Relaxed structures from a DFT study of InMe3 adsorbed on a free monolayer of h-BN

They can include metastable forms and reference structures, such as a clean host or a free molecule. Learned potentials proposed many of the starting structures, and made any amorphous part.

A slab (B25C3H9InN25), relaxed in r2SCAN+rVV10 with the first atom held:
63
Lattice="12.5026 0 0 -6.2513 10.8276 0 0 0 21" pbc="T T F"
B 0 1.444 5.028
N 3.757 0.717 4.958
N 6.258 0.717 4.979
N 8.759 0.717 4.993
N 11.259 0.717 5.007
B 2.516 1.441 5.02
B 5.009 1.438 4.973
B 7.508 1.439 4.988
B 10.007 1.439 4.997
N 0.007 2.882 4.968
N 2.507 2.881 5.001
N 5.008 2.882 4.984
N 7.508 2.882 4.989
N 10.009 2.882 4.991
B -1.244 3.604 4.981
B 1.256 3.604 4.989
B 3.759 3.605 4.99
B 6.258 3.604 4.988
B 8.758 3.604 4.992
N -1.243 5.047 4.983
N 1.257 5.047 4.99
N 3.758 5.047 4.989
N 6.258 5.047 4.987
N 8.759 5.047 4.989
B -2.494 5.769 4.988
B 0.006 5.769 4.989
B 2.508 5.769 4.992
B 5.008 5.769 4.986
B 7.508 5.769 4.988
N -2.494 7.213 4.988
N 0.007 7.213 4.991
N 2.508 7.213 4.991
N 5.008 7.213 4.978
N 7.508 7.213 4.983
B -3.744 7.933 4.989
B -1.243 7.935 4.99
B 1.257 7.935 4.993
B 3.758 7.934 4.987
B 6.258 7.934 4.974
N -3.744 9.379 4.997
N -1.244 9.379 4.986
N 1.257 9.379 4.991
N 3.758 9.379 4.99
N 6.258 9.379 4.961
B -4.996 10.091 5.02
B -2.493 10.101 4.983
B 0.007 10.101 4.986
B 2.507 10.101 4.994
B 5.008 10.099 4.989
N 1.257 0.716 5.11
H 3.761 1.882 7.738
H -1.002 2.286 7.748
H 7.281 8.787 7.737
H 3.97 0.12 7.849
H 0.419 3.347 7.861
H 5.651 9.487 7.854
In 1.263 0.709 8.038
C 3.414 0.975 8.236
C -0.043 2.437 8.244
C 6.671 9.54 8.237
H 3.641 1.071 9.301
H -0.238 2.58 9.31
H 6.645 9.296 9.302

A slab (B25C3H9InN25), relaxed in r2SCAN+rVV10 with the first atom held:
63
Lattice="12.5026 0 0 -6.2513 10.8276 0 0 0 21" pbc="T T F"
B 0 1.444 5.028
N 1.248 0.731 4.969
N 3.748 0.731 4.997
N 6.25 0.731 5.001
N 8.751 0.731 4.997
N 11.251 0.731 5.009
B 2.499 1.452 4.993
B 4.999 1.453 5.001
B 7.5 1.453 4.996
B 10 1.453 4.993
N 2.499 2.897 5.006
N 4.999 2.897 4.998
N 7.5 2.897 4.988
N 10.001 2.897 4.966
B -1.26 3.621 5.025
B 1.255 3.624 5.025
B 3.751 3.619 4.999
B 6.25 3.619 4.996
B 8.749 3.619 4.982
N -1.252 5.062 5.005
N 1.249 5.062 4.965
N 3.749 5.062 4.993
N 6.25 5.062 4.997
N 8.75 5.062 4.993
B -2.504 5.785 4.998
B -0.001 5.784 4.991
B 2.499 5.784 4.982
B 5 5.784 4.998
B 7.5 5.784 4.998
N -2.502 7.228 4.998
N -0.002 7.227 4.996
N 2.499 7.227 4.988
N 4.999 7.228 4.998
N 7.5 7.228 4.998
B -3.753 7.949 4.997
B -1.252 7.949 5
B 1.249 7.949 4.995
B 3.749 7.949 4.997
B 6.25 7.949 4.999
N -3.753 9.393 4.989
N -1.252 9.393 5.001
N 1.249 9.393 5.001
N 3.749 9.393 4.999
N 6.25 9.393 4.995
B -5.002 10.114 4.984
B -2.503 10.114 4.996
B -0.002 10.115 5.002
B 2.499 10.115 5.001
B 4.999 10.113 5.001
N -0.002 2.897 5.112
H 9.993 4.046 7.749
H 2.25 4.491 7.748
H 0.255 0.147 7.751
H 1.879 0.861 7.856
H 9.8 2.283 7.856
H 0.82 5.54 7.855
In -0.001 2.895 8.042
C 0.861 0.907 8.245
C 10.349 3.141 8.244
C 1.289 4.636 8.243
H 0.896 0.668 9.311
H 10.124 3.232 9.31
H 1.481 4.785 9.309

The free adsorbate (C3H9In), relaxed in r2SCAN+rVV10:
13
C3H9In
In -0.001 0 -0.016
C -2.156 0.244 -0.006
H -2.46 0.971 -0.761
H -2.475 0.63 0.965
H -2.674 -0.696 -0.189
C 0.867 -1.988 -0.005
H 0.393 -2.614 -0.763
H 0.69 -2.458 0.964
H 1.941 -1.965 -0.186
C 1.289 1.744 -0.009
H 2.07 1.642 -0.763
H 0.734 2.662 -0.193
H 1.782 1.828 0.962
